Relaxed structures: BN on antimonene

In the stack, the two sheets are strained by up to about 3% to share a cell.

The stack (B19N19Sb14), relaxed in r2SCAN+rVV10:
52
Lattice="10.8375 0 0 5.4188 9.3856 0 0 0 19.3216" pbc="T T F"
Sb 0 0 7.004
Sb 3.871 1.341 7.003
Sb 7.741 2.682 7.003
Sb 11.612 4.022 7.002
Sb 4.645 5.363 7.003
Sb 8.515 6.704 7.001
Sb 12.386 8.045 7.003
Sb 6.193 0.893 8.629
Sb 10.063 2.236 8.628
Sb 3.096 3.576 8.629
Sb 6.968 4.918 8.627
Sb 10.836 6.256 8.626
Sb 14.708 7.597 8.629
Sb 7.743 8.937 8.628
N 1.736 0.006 12.331
B 0.31 0.17 12.327
N 8.296 0.499 12.316
B 6.869 0.664 12.318
N 4.017 0.993 12.316
B 2.591 1.158 12.321
N 10.577 1.487 12.329
B 9.151 1.652 12.319
N 6.299 1.981 12.326
B 4.873 2.146 12.321
N 2.021 2.475 12.322
B 11.432 2.64 12.32
N 8.581 2.969 12.319
B 7.155 3.134 12.325
N 4.303 3.463 12.325
B 2.877 3.628 12.318
N 10.863 3.957 12.317
B 9.436 4.122 12.317
N 6.584 4.451 12.332
B 5.158 4.616 12.323
N 13.144 4.945 12.321
B 11.718 5.11 12.323
N 8.866 5.439 12.318
B 7.44 5.603 12.32
N 4.588 5.933 12.317
B 13.999 6.098 12.319
N 11.148 6.427 12.335
B 9.722 6.592 12.322
N 6.87 6.921 12.318
B 5.443 7.086 12.318
N 13.429 7.415 12.323
B 12.003 7.579 12.325
N 9.151 7.909 12.32
B 7.725 8.074 12.32
N 4.874 8.403 12.324
B 14.285 8.567 12.318
N 11.433 8.896 12.322
B 10.007 9.061 12.318
